Relaxed point defects in Cu2CdSnTe2S2 (Fmm2)

Each is one defect in a periodic cell, named by the atoms that it adds and removes. Nearby atoms may have rearranged, and its site needn't be the most stable one. Unless it was free, the lattice is the bulk crystal's, which may come from another functional.

Cd in place of one S atom (Cd7Cu12S11Sn6Te12, charge -3, atomic moments summing to 0.7 μB), loosely relaxed in r2SCAN+rVV10:
48
Lattice="-4.1552 8.3332 5.7905 -4.1552 8.3332 -5.7905 -8.3103 -8.3332 0" pbc="T T T"
Cu -6.194 6.146 -5.719
S -10.403 4.12 -4.799
S -10.423 -0.04 -4.748
S -6.239 8.213 -4.665
Cd -8.273 4.203 -3.467
Sn -4.304 4.721 -3.498
Sn -8.45 -0.047 -3.237
Sn -12.442 4.083 -3.19
Sn -8.227 8.319 -3.191
Cd -4.143 8.238 -3.137
Te -8.071 2.12 -1.561
Te -4.099 2.487 -1.556
Te -12.401 6.394 -1.588
Te -8.067 -2.197 -1.537
Te -8.203 6.196 -1.477
Te -8.307 10.41 -1.45
Te -12.378 1.994 -1.213
Te -3.983 6.473 -0.927
Cu -10.082 -2.744 -0.216
Cu -10.135 2.523 -0.247
Cu -14.486 6.25 -0.099
Cu -10.522 10.218 -0.141
Cu -10.371 6.287 -0.04
Cu -6.051 -2.118 0.109
Cu -2.166 1.926 0.083
Cu -6.045 2.155 0.077
Cu -6.272 10.377 0.149
Cu -6.262 6.342 0.257
Cd -10.479 -0.067 0.435
S -10.469 12.276 0.812
S -5.939 0.016 1.013
S -6.255 12.536 0.961
S -6.42 4.187 1.113
S -10.323 4.279 1.089
S -10.601 8.291 1.089
S -2.124 3.94 1.207
S -6.538 8.379 1.25
Cd -8.363 -0.038 2.039
Cd -12.551 4.004 2.427
Sn -4.262 8.411 2.372
Cd -4.276 4.235 2.533
Sn -8.371 4.186 2.637
Cd -8.616 8.614 2.666
Te -8.413 1.908 4.137
Te -4.173 6.345 4.306
Te -8.229 6.35 4.293
Te -12.556 2.047 4.384
Cu -10.403 2.028 5.772

Cd in place of one Te atom (Cd7Cu12S12Sn6Te11, charge +2), loosely relaxed in r2SCAN+rVV10:
48
Lattice="-4.1552 8.3332 5.7905 -4.1552 8.3332 -5.7905 -8.3103 -8.3332 0" pbc="T T T"
Cu -6.245 6.242 -5.778
Cd -12.459 0.062 -3.614
Cd -8.334 4.225 -3.441
Sn -8.314 0.027 -3.276
Sn -12.464 3.792 -3.285
Sn -8.332 8.35 -3.266
Sn -4.196 4.28 -3.242
Te -12.461 6.019 -1.587
Te -8.294 -2.034 -1.487
Te -8.449 2.153 -1.534
Te -4.222 2.166 -1.506
Te -8.342 6.255 -1.52
Te -4.14 6.477 -1.51
Te -8.094 10.48 -1.525
Cd -12.499 1.739 -1.126
Cu -2.116 2.129 -0.054
Cu -14.496 6.259 -0.073
Cu -6.254 6.269 -0.057
Cu -10.382 -2.063 0.001
Cu -6.221 -2.083 0.015
Cu -6.331 2.111 -0.024
Cu -10.443 6.238 -0.044
Cu -10.224 10.416 -0.037
Cu -10.227 2.05 0.324
Cu -6.369 10.406 0.374
S -14.409 8.344 0.943
S -6.33 -4.186 0.965
S -10.279 -4.145 0.98
S -6.142 0.014 0.998
S -2.221 0.039 0.973
S -6.337 4.201 0.997
S -10.505 8.329 0.985
S -10.286 12.482 1.007
S -10.555 -0.019 1.078
S -10.294 4.181 1.07
S -6.152 8.299 1.074
S -6.321 12.548 1.072
Cd -4.136 4.207 2.339
Cd -8.292 -0.153 2.427
Cd -8.397 8.396 2.443
Cd -12.465 4.212 2.471
Sn -8.271 4.164 2.548
Sn -4.204 8.346 2.641
Te -8.156 2.005 4.246
Te -12.422 2.133 4.334
Te -4.165 6.215 4.306
Te -8.305 6.284 4.293
Cu -10.242 2.117 5.703

Cd in place of one Te atom (Cd7Cu12S12Sn6Te11, charge -2), relaxed in r2SCAN+rVV10:
48
Lattice="-4.1552 8.3332 5.7905 -4.1552 8.3332 -5.7905 -8.3103 -8.3332 0" pbc="T T T"
Cu -6.236 6.161 -5.633
S -6.178 4.024 -4.702
S -6.32 8.31 -4.691
Cd -12.451 0.747 -3.427
Sn -12.484 3.754 -3.372
Cd -8.376 4.143 -3.394
Sn -8.286 -0.031 -3.324
Sn -8.33 8.315 -3.246
Sn -4.287 4.356 -3.073
Te -4.098 6.798 -1.659
Te -12.536 6.047 -1.637
Te -8.267 -2.124 -1.542
Te -8.339 2.045 -1.491
Te -4.156 2.071 -1.495
Te -8.261 6.185 -1.47
Te -8.119 10.408 -1.467
Cd -12.45 1.847 -0.751
Cu -10.428 -2.131 -0.135
Cu -10.436 6.011 -0.146
Cu -6.081 6.276 -0.107
Cu -6.201 -2.039 -0.008
Cu -2.086 2.05 0.011
Cu -6.23 2.164 0.046
Cu -14.491 6.238 0.039
Cu -10.266 10.282 0.02
Cu -10.044 1.739 0.407
S -10.944 3.783 0.525
Cu -6.436 10.344 0.508
S -10.334 -4.16 0.927
S -10.474 8.141 0.942
S -6.309 -4.141 0.962
S -6.117 4.255 0.992
S -14.433 8.359 0.997
S -6.167 0.029 1.055
S -6.47 12.496 1.14
S -10.444 -0.257 1.222
S -6.225 8.226 1.196
Sn -8.45 4.335 2.196
Cd -12.541 4.104 2.409
Cd -4.084 4.173 2.443
Cd -8.239 0.003 2.623
Cd -8.472 8.248 2.562
Sn -4.193 8.244 2.657
Te -8.125 2.232 4.207
Te -12.41 2.072 4.342
Te -8.232 6.199 4.368
Te -4.159 6.168 4.423
Cu -10.222 2.121 5.685

Cd in place of one Cu atom (Cd7Cu11S12Sn6Te12, charge +1), loosely relaxed in r2SCAN+rVV10:
48
Lattice="-4.1552 8.3332 5.7905 -4.1552 8.3332 -5.7905 -8.3103 -8.3332 0" pbc="T T T"
Cu -6.221 6.236 -5.772
S -6.115 4.155 -4.751
S -10.306 -0.178 -4.651
S -6.361 8.313 -4.75
S -10.483 4.317 -4.636
Cd -8.244 4.21 -3.324
Cd -4.233 8.314 -3.331
Sn -8.28 -0.008 -3.193
Sn -12.525 4.197 -3.196
Sn -4.15 4.165 -3.228
Sn -8.338 8.351 -3.237
Te -8.28 -2.117 -1.476
Te -12.463 2.072 -1.494
Te -8.328 2.113 -1.492
Te -4.217 2.075 -1.487
Te -12.461 6.306 -1.476
Te -8.3 6.277 -1.474
Te -4.135 6.255 -1.472
Te -8.258 10.451 -1.492
Cu -10.37 -2.102 0.013
Cu -6.204 -2.044 -0.007
Cu -10.406 2.065 0.001
Cu -6.284 2.102 0.03
Cu -14.546 6.163 -0.007
Cu -10.386 6.246 0.009
Cu -6.225 6.24 0
Cu -6.213 10.373 0.026
Cu -2.195 2.07 0.078
Cu -10.288 10.392 0.091
S -10.299 -4.183 1.03
S -10.503 -0.013 1.008
S -6.131 0.015 1.013
S -10.293 4.144 0.993
S -6.351 4.181 1.023
S -10.495 8.312 1.048
S -6.132 8.297 1.025
S -6.356 12.449 1.024
Cd -8.327 -0.058 2.338
Cd -12.467 4.263 2.327
Cd -4.181 4.174 2.405
Cd -8.302 8.353 2.416
Sn -8.329 4.236 2.507
Sn -4.16 8.28 2.514
Te -12.689 2.139 4.169
Te -8.07 2.061 4.17
Te -4.149 6.231 4.302
Te -8.281 6.284 4.302
Cd -10.38 2.073 5.661

Cd in place of one Sn atom (Cd7Cu12S12Sn5Te12, charge -2), loosely relaxed in r2SCAN+rVV10:
48
Lattice="-4.1552 8.3332 5.7905 -4.1552 8.3332 -5.7905 -8.3103 -8.3332 0" pbc="T T T"
Cu -10.397 2.077 -5.774
Cu -6.22 6.249 -5.763
S -10.282 -0.027 -4.757
S -6.141 4.132 -4.745
S -10.502 4.172 -4.742
S -6.37 8.333 -4.745
Cd -8.323 4.197 -3.395
Cd -4.171 8.345 -3.393
Sn -8.323 0.001 -3.233
Sn -12.492 4.181 -3.241
Sn -4.15 4.175 -3.243
Sn -8.337 8.353 -3.233
Te -8.284 -2.127 -1.542
Te -12.465 2.08 -1.493
Te -8.273 2.131 -1.515
Te -4.139 2.084 -1.479
Te -8.288 6.242 -1.504
Te -12.44 6.273 -1.469
Te -4.126 6.282 -1.49
Te -8.313 10.481 -1.528
Cu -10.347 -2.077 0.004
Cu -6.242 -2.088 0.006
Cu -10.367 2.055 -0.015
Cu -6.218 2.094 0.021
Cu -2.063 2.102 0.027
Cu -14.549 6.227 0.013
Cu -10.359 6.229 0.03
Cu -6.213 6.264 0.021
Cu -10.376 10.394 0.007
Cu -6.261 10.394 0.008
S -10.396 -0.005 0.977
S -6.147 -0.008 1.03
S -10.284 4.13 1.033
S -6.345 4.178 1.046
S -6.225 8.326 1.001
S -10.326 -4.148 1.061
S -10.494 8.32 1.053
S -6.317 12.465 1.055
Cd -8.358 0.001 2.398
Cd -8.283 8.353 2.403
Cd -12.462 0.015 2.466
Cd -12.461 4.037 2.472
Cd -4.18 4.318 2.488
Sn -8.321 4.172 2.56
Te -12.46 2.061 4.348
Te -8.304 2.071 4.308
Te -8.299 6.281 4.312
Te -4.153 6.304 4.358

Sn in place of one S atom (Cd6Cu12S11Sn7Te12, charge -2), loosely relaxed in r2SCAN+rVV10:
48
Lattice="-4.1552 8.3332 5.7905 -4.1552 8.3332 -5.7905 -8.3103 -8.3332 0" pbc="T T T"
Cu -6.201 6.097 -5.688
S -10.364 -0.036 -4.755
S -10.533 4.108 -4.776
S -6.244 8.193 -4.701
Cd -8.348 4.217 -3.463
Sn -12.567 4.166 -3.264
Sn -4.397 4.628 -3.348
Cd -12.441 -0.04 -3.206
Sn -8.403 0.003 -3.232
Sn -8.23 8.325 -3.218
Te -8.065 -2.163 -1.575
Te -8.162 2.163 -1.542
Te -4.122 2.379 -1.524
Te -8.151 6.216 -1.476
Te -8.331 10.433 -1.487
Te -12.478 2.158 -1.45
Te -12.334 6.234 -1.443
Te -3.817 6.563 -0.991
Cu -10.306 2.441 -0.239
Cu -10.557 10.246 -0.206
Cu -2.135 1.901 0.036
Cu -14.474 6.249 -0.028
Cu -10.246 6.312 0.041
Cu -9.927 -2.385 0.098
Cu -6.056 -2.151 0.08
Cu -6.109 2.124 0.053
Cu -6.28 10.44 0.083
Cu -6.126 6.362 0.162
Sn -10.549 0.111 0.708
S -10.486 12.249 0.86
S -5.979 -0.021 1.006
S -6.381 12.542 1.039
S -2.106 3.985 1.067
S -6.396 4.196 1.06
S -10.319 4.27 1.053
S -10.577 8.33 1.058
S -6.423 8.408 1.187
Cd -8.272 -0.362 2.168
Cd -12.567 4.057 2.378
Cd -4.242 4.224 2.463
Sn -4.319 8.314 2.54
Sn -8.363 4.141 2.577
Cd -8.543 8.536 2.609
Te -8.437 1.852 4.063
Te -12.537 2.078 4.339
Te -8.213 6.286 4.28
Te -4.157 6.241 4.367
Cu -10.394 2.023 5.743

Sn in place of one S atom (Cd6Cu12S11Sn7Te12, charge -1, atomic moments summing to 0.7 μB), loosely relaxed in r2SCAN+rVV10:
48
Lattice="-4.1552 8.3332 5.7905 -4.1552 8.3332 -5.7905 -8.3103 -8.3332 0" pbc="T T T"
S -10.364 -0.042 -4.774
S -10.521 4.103 -4.746
S -6.237 8.186 -4.694
Cd -8.325 4.202 -3.432
Sn -8.401 -0.013 -3.253
Sn -4.393 4.594 -3.313
Cd -12.428 -0.051 -3.229
Sn -12.504 4.173 -3.217
Sn -8.215 8.318 -3.204
Te -8.032 -2.159 -1.579
Te -8.162 2.12 -1.515
Te -4.119 2.362 -1.509
Te -8.171 6.206 -1.464
Te -12.399 6.288 -1.477
Te -8.339 10.429 -1.481
Te -12.512 2.119 -1.427
Te -3.833 6.539 -1.028
Cu -10.315 2.433 -0.252
Cu -10.557 10.258 -0.171
Cu -9.937 -2.462 0.001
Cu -14.532 6.227 -0.041
Cu -10.312 6.277 -0.009
Cu -6.05 -2.158 0.098
Cu -2.139 1.902 0.058
Cu -6.116 2.114 0.058
Cu -6.133 6.358 0.137
Cu -6.308 10.449 0.101
Cu -10.354 14.434 0.072
Sn -10.508 0.026 0.704
S -10.474 12.271 0.868
S -5.949 -0.025 1.002
S -6.381 4.198 1.049
S -10.575 8.307 1.046
S -6.398 12.548 1.045
S -2.031 3.972 1.124
S -10.324 4.244 1.06
S -6.431 8.403 1.171
Cd -8.204 -0.204 2.2
Cd -12.588 4.075 2.384
Cd -4.231 4.206 2.461
Sn -4.336 8.398 2.511
Sn -8.341 4.177 2.566
Cd -8.546 8.534 2.601
Te -8.435 1.927 4.103
Te -12.551 2.104 4.35
Te -8.22 6.299 4.285
Te -4.174 6.284 4.305
Cu -10.414 2.027 5.751

Sn in place of one Te atom (Cd6Cu12S12Sn7Te11, charge -2), loosely relaxed in r2SCAN+rVV10:
48
Lattice="-4.1552 8.3332 5.7905 -4.1552 8.3332 -5.7905 -8.3103 -8.3332 0" pbc="T T T"
Cu -6.127 6.289 -5.589
S -6.171 4.108 -4.716
S -6.134 8.361 -4.556
Cd -8.425 4.133 -3.431
Sn -8.257 -0.078 -3.341
Sn -8.258 8.328 -3.253
Cd -12.113 0.397 -3.142
Sn -12.546 4.115 -3.128
Sn -4.26 4.266 -3.141
Te -8.239 -2.208 -1.613
Te -8.153 2.012 -1.569
Te -12.515 6.466 -1.642
Te -8.271 6.193 -1.527
Te -4.162 6.422 -1.495
Te -8.258 10.413 -1.474
Te -4.077 2.128 -1.44
Sn -12.538 2.206 -1.103
Cu -10.448 6.124 -0.205
Cu -10.349 -2.264 -0.127
Cu -10.16 1.622 -0.078
Cu -6.206 -2.053 -0.002
Cu -6.224 6.225 0.026
Cu -14.506 6.253 -0.025
Cu -10.379 10.353 -0.007
Cu -1.973 2.006 0.061
Cu -6.151 2.147 0.102
Cu -6.33 10.42 0.236
S -10.801 3.766 0.322
S -10.297 -4.234 1.039
S -6.434 -4.122 1.038
S -10.436 8.21 0.961
S -14.383 8.359 0.955
S -10.488 -0.258 1.057
S -6.121 0.024 1.061
S -6.332 4.209 1.097
S -6.255 8.271 1.114
S -6.502 12.558 1.086
Cd -12.48 4.06 2.201
Sn -8.633 4.503 2.327
Cd -8.316 0.302 2.429
Cd -4.174 4.156 2.403
Sn -4.208 8.271 2.54
Cd -8.411 8.323 2.564
Te -12.406 2.096 4.239
Te -8.25 2.375 4.23
Te -4.153 6.213 4.326
Te -8.169 6.347 4.477
Cu -10.309 2.161 5.751

Sn in place of one Te atom (Cd6Cu12S12Sn7Te11, charge -1, atomic moments summing to 0.7 μB), relaxed in r2SCAN+rVV10:
48
Lattice="-4.1552 8.3332 5.7905 -4.1552 8.3332 -5.7905 -8.3103 -8.3332 0" pbc="T T T"
Cu -6.159 6.254 -5.628
S -10.276 0.056 -4.789
S -6.178 4.09 -4.733
S -6.219 8.34 -4.636
Cd -8.405 4.167 -3.42
Sn -8.274 -0.056 -3.331
Cd -12.314 0.296 -3.225
Sn -4.26 4.234 -3.176
Sn -8.294 8.312 -3.246
Sn -12.5 4.117 -3.147
Te -8.231 -2.164 -1.585
Te -8.242 2.041 -1.559
Te -12.526 6.444 -1.635
Te -4.1 2.122 -1.462
Te -8.26 6.201 -1.488
Te -4.115 6.387 -1.51
Te -8.194 10.429 -1.499
Sn -12.496 2.188 -1.108
Cu -10.459 6.139 -0.192
Cu -10.322 -2.251 -0.098
Cu -6.193 -2.048 -0.005
Cu -1.997 2.028 0.041
Cu -6.2 2.139 0.041
Cu -6.171 6.228 0.011
Cu -14.506 6.293 -0.005
Cu -10.337 10.358 -0.039
Cu -10.16 1.696 0.073
Cu -6.334 10.397 0.27
S -10.845 3.818 0.423
S -10.274 -4.229 1.045
S -6.4 -4.116 1.028
S -6.119 0.029 1.036
S -10.456 8.231 0.956
S -10.495 -0.249 1.069
S -6.301 4.198 1.068
S -6.201 8.27 1.114
S -6.47 12.555 1.067
Cd -12.522 4.084 2.303
Sn -8.577 4.449 2.302
Cd -8.298 0.255 2.415
Cd -4.154 4.182 2.389
Cd -8.407 8.33 2.527
Sn -4.183 8.277 2.579
Te -8.222 2.331 4.211
Te -12.387 2.09 4.285
Te -4.148 6.204 4.342
Te -8.188 6.328 4.42
Cu -10.266 2.166 5.751

Sn in place of one Cu atom (Cd6Cu11S12Sn7Te12, charge +3), loosely relaxed in r2SCAN+rVV10:
48
Lattice="-4.1552 8.3332 5.7905 -4.1552 8.3332 -5.7905 -8.3103 -8.3332 0" pbc="T T T"
Cu -6.216 6.233 -5.764
S -10.294 -0.097 -4.682
S -10.458 4.231 -4.655
S -6.07 4.165 -4.739
S -6.406 8.3 -4.741
Cd -8.176 4.218 -3.313
Cd -4.284 8.306 -3.34
Sn -8.215 0.016 -3.167
Sn -12.573 4.17 -3.179
Sn -4.111 4.193 -3.223
Sn -8.37 8.314 -3.223
Te -8.304 -2.114 -1.483
Te -12.476 2.05 -1.497
Te -8.313 2.138 -1.473
Te -4.197 2.06 -1.502
Te -12.421 6.298 -1.473
Te -8.308 6.256 -1.453
Te -4.113 6.273 -1.473
Te -8.293 10.47 -1.526
Cu -10.366 -2.059 0.029
Cu -6.217 -2.118 -0.031
Cu -6.267 2.046 0.043
Cu -10.414 2.059 -0.013
Cu -14.528 6.223 -0.027
Cu -10.375 6.203 0.047
Cu -6.213 6.224 -0.017
Cu -6.248 10.391 -0.005
Cu -2.269 2.087 0.203
Cu -10.21 10.38 0.189
S -10.32 -4.14 1.039
S -6.144 -0.052 1.008
S -10.496 0.017 1.031
S -10.3 4.104 1.014
S -6.348 4.156 0.993
S -6.145 8.302 0.974
S -6.354 12.485 0.985
S -10.467 8.283 1.051
Cd -8.326 -0.074 2.347
Cd -12.482 4.3 2.302
Cd -4.209 4.229 2.403
Cd -8.273 8.324 2.409
Sn -8.313 4.276 2.476
Sn -4.194 8.271 2.472
Te -12.87 2.146 4.186
Te -7.934 2.085 4.218
Te -8.273 6.282 4.318
Te -4.151 6.265 4.315
Sn -10.403 2.074 5.521

Sn in place of one Cu atom (Cd6Cu11S12Sn7Te12, charge +1), relaxed in r2SCAN+rVV10:
48
Lattice="-4.1552 8.3332 5.7905 -4.1552 8.3332 -5.7905 -8.3103 -8.3332 0" pbc="T T T"
Cu -6.232 6.21 -5.726
Sn -10.292 2.095 -5.398
S -6.385 8.303 -4.756
S -6.124 4.131 -4.729
Cd -4.215 8.247 -3.384
Cd -8.311 4.252 -3.342
Sn -8.369 8.361 -3.251
Sn -8.352 -0.079 -3.241
Sn -4.14 4.138 -3.233
Sn -12.485 4.267 -3.249
Te -12.459 2.069 -1.606
Te -8.332 2.102 -1.567
Te -8.286 -2.128 -1.474
Te -4.142 2.069 -1.469
Te -4.143 6.233 -1.479
Te -12.473 6.305 -1.464
Te -8.288 6.297 -1.463
Te -8.272 10.443 -1.492
Cu -6.212 -1.673 -0.109
Cu -10.419 2.057 -0.066
Cu -6.269 2.252 -0.067
Cu -14.555 5.839 -0.095
Cu -10.383 -2.102 0.003
Cu -10.381 6.243 -0.002
Cu -6.208 6.273 0.019
Cu -6.196 10.253 -0.033
Cu -2.092 2.067 0.074
Cu -10.317 10.385 0.071
S -10.3 -4.174 1.03
S -10.498 -0.004 0.986
S -6.186 0.247 1.044
S -10.322 4.125 0.959
S -6.387 4.234 1.029
S -10.52 8.304 1.042
S -6.334 -3.578 1.121
S -14.49 7.752 1.104
S -6.101 8.276 1.072
S -6.314 12.251 1.073
Cd -8.362 -0.045 2.368
Cd -4.198 4.145 2.379
Cd -12.44 4.212 2.374
Cd -8.328 8.378 2.398
Sn -12.421 -0.069 2.547
Sn -8.385 4.26 2.5
Te -8.156 2.092 4.209
Te -12.503 2.096 4.277
Te -4.179 6.181 4.303
Te -8.265 6.323 4.291

Sn in place of one Cd atom (Cd5Cu12S12Sn7Te12, charge +2), loosely relaxed in r2SCAN+rVV10:
48
Lattice="-4.1552 8.3332 5.7905 -4.1552 8.3332 -5.7905 -8.3103 -8.3332 0" pbc="T T T"
Cu -10.389 2.072 -5.78
Cu -6.225 6.261 -5.781
S -6.279 8.325 -4.75
S -10.4 -0.014 -4.714
Cd -8.331 4.189 -3.419
Sn -4.152 4.095 -3.315
Sn -12.515 4.257 -3.293
Sn -4.182 8.361 -3.273
Sn -8.28 0.012 -3.199
Sn -8.372 8.34 -3.224
Te -8.31 -2.102 -1.505
Te -12.416 2.134 -1.486
Te -8.288 2.143 -1.507
Te -4.162 2.082 -1.479
Te -8.291 6.232 -1.504
Te -4.125 6.238 -1.5
Te -12.42 6.284 -1.451
Te -8.276 10.44 -1.5
Cu -10.36 -2.068 0.025
Cu -6.252 -2.102 0.002
Cu -10.332 2.065 0.036
Cu -6.246 2.072 0.024
Cu -2.065 2.064 -0.009
Cu -10.339 6.244 0.042
Cu -6.228 6.246 0.006
Cu -14.53 6.28 0
Cu -10.353 10.398 0.007
Cu -6.203 10.394 0.001
S -10.337 -4.179 1
S -6.374 -4.175 1.023
S -10.508 -0.004 1.039
S -6.151 -0.023 1.007
S -10.282 4.15 1.042
S -6.361 4.16 1.027
S -10.504 8.328 1.034
S -6.126 8.316 1.019
S -10.29 12.482 1.006
S -6.325 12.493 0.994
Cd -8.326 0.008 2.415
Cd -12.475 4.174 2.396
Cd -4.199 4.175 2.411
Cd -8.304 8.342 2.407
Sn -8.318 4.165 2.577
Sn -4.174 8.338 2.559
Te -12.453 2.124 4.284
Te -8.288 2.054 4.328
Te -4.141 6.241 4.292
Te -8.311 6.293 4.316
